Relaxed crystal structures

Lu3NiCu2Al3 (P-62m), relaxed in r2SCAN:
{"group": "P-62m", "cell": {"a": 6.798, "c": 3.969}, "sites": [["Lu", "3f", 0.4103, 0, 0], ["Ni", "1a", 0, 0, 0], ["Cu", "2d", "1/3", "2/3", 0.5], ["Al", "3g", 0.7673, 0, 0.5]]}

Lu3Ni2CuAl3 (P-62m), relaxed in r2SCAN:
{"group": "P-62m", "cell": {"a": 6.841, "c": 3.831}, "sites": [["Lu", "3f", 0.4172, 0, 0], ["Cu", "1a", 0, 0, 0], ["Ni", "2d", "1/3", "2/3", 0.5], ["Al", "3g", 0.7574, 0, 0.5]]}

Lu3Ni2PdIn3 (P-62m), relaxed in r2SCAN:
{"group": "P-62m", "cell": {"a": 7.481, "c": 3.648}, "sites": [["Lu", "3f", 0.406, 0, 0], ["Pd", "1a", 0, 0, 0], ["Ni", "2d", "1/3", "2/3", 0.5], ["In", "3g", 0.7276, 0, 0.5]]}

Lu3NiPd2In3 (P-62m), relaxed in r2SCAN:
{"group": "P-62m", "cell": {"a": 7.533, "c": 3.688}, "sites": [["Lu", "3f", 0.406, 0, 0], ["Ni", "1a", 0, 0, 0], ["Pd", "2d", "1/3", "2/3", 0.5], ["In", "3g", 0.7495, 0, 0.5]]}

Lu3RhPd2Sn3 (P-62m), relaxed in r2SCAN:
{"group": "P-62m", "cell": {"a": 7.561, "c": 3.721}, "sites": [["Lu", "3f", 0.3979, 0, 0], ["Rh", "1a", 0, 0, 0], ["Pd", "2d", "1/3", "2/3", 0.5], ["Sn", "3g", 0.7363, 0, 0.5]]}

Lu3RhAg2Sn3 (P-62m), relaxed in r2SCAN:
{"group": "P-62m", "cell": {"a": 7.437, "c": 4.043}, "sites": [["Lu", "3f", 0.3964, 0, 0], ["Rh", "1a", 0, 0, 0], ["Ag", "2d", "1/3", "2/3", 0.5], ["Sn", "3g", 0.7476, 0, 0.5]]}

Lu3RhPt2Sn3 (P-62m), relaxed in r2SCAN:
{"group": "P-62m", "cell": {"a": 7.528, "c": 3.748}, "sites": [["Lu", "3f", 0.4019, 0, 0], ["Rh", "1a", 0, 0, 0], ["Pt", "2d", "1/3", "2/3", 0.5], ["Sn", "3g", 0.7387, 0, 0.5]]}

Lu3PdPt2Sn3 (P-62m), relaxed in r2SCAN:
{"group": "P-62m", "cell": {"a": 7.469, "c": 3.865}, "sites": [["Lu", "3f", 0.405, 0, 0], ["Pd", "1a", 0, 0, 0], ["Pt", "2d", "1/3", "2/3", 0.5], ["Sn", "3g", 0.7382, 0, 0.5]]}
